Relaxed structures from a DFT study of the aqueous equilibrium [Hf(C3H2O4)(OH)2(H2O)4] ⇌ [Hf(C3H2O4)(OH)3(H2O)]⁻ + 2 H2O + H⁺; ligand, in any protonation state: malonate

They can include metastable forms and fragments. Learned potentials proposed many of the starting structures.

A dissolved species with 12 outer waters (3 C, 33 H, 1 Hf and 21 O atoms, charge -1, singlet), relaxed in B3LYP-D4 in a continuum of water:
58
pbc="F F F"
Hf -0.585 0.162 -0.589
O -0.035 -1.918 -0.39
C 0.787 -2.747 -0.939
O 1.045 -2.74 -2.158
C 1.458 -3.719 0.004
C 2.429 -3.034 0.978
O 2.818 -1.851 0.722
O 2.818 -3.696 1.969
H 2.027 -4.472 -0.561
H 0.692 -4.243 0.594
O -2.48 -0.337 -1.162
O 1.625 0.294 -0.287
O 0.113 -0.277 -2.738
O -0.572 2.108 -1.132
O -0.96 0.448 1.379
H -2.677 -0.372 -2.116
H 2.065 -0.541 0.036
H 1.993 1.042 0.265
H 0.465 -1.208 -2.75
H 0.855 0.32 -3.047
H -1.282 2.485 -1.693
H -0.532 -0.066 2.107
O -2.853 2.842 -2.591
H -3.148 3.713 -2.896
H -3.449 2.59 -1.84
O -2.367 0.431 -4.024
H -2.54 1.308 -3.619
H -1.462 0.202 -3.733
O 2.599 2.167 1.335
H 2.868 1.47 1.974
H 1.742 2.514 1.686
O 3.019 -0.166 2.816
H 3.712 -0.388 3.455
H 3.094 -0.837 2.087
O 2.111 1.344 -3.454
H 2.085 2.084 -2.795
H 1.99 1.766 -4.318
O 1.801 3.29 -1.531
H 0.901 2.906 -1.336
H 2.325 3.086 -0.739
O 0.39 -0.872 3.381
H 0.132 -0.563 4.262
H 1.332 -0.599 3.279
O -4.237 1.69 -0.533
H -3.673 0.908 -0.748
H -3.966 1.894 0.391
O -3.946 -1.875 0.564
H -4.677 -1.3 0.832
H -3.429 -1.332 -0.08
O -3.243 1.788 2.076
H -2.921 2.63 2.432
H -2.42 1.278 1.86
O 0.078 2.901 2.161
H -0.333 2.057 1.85
H -0.265 3.577 1.558
O 1.944 -6.247 2.385
H 2.476 -6.571 3.127
H 2.263 -5.32 2.233
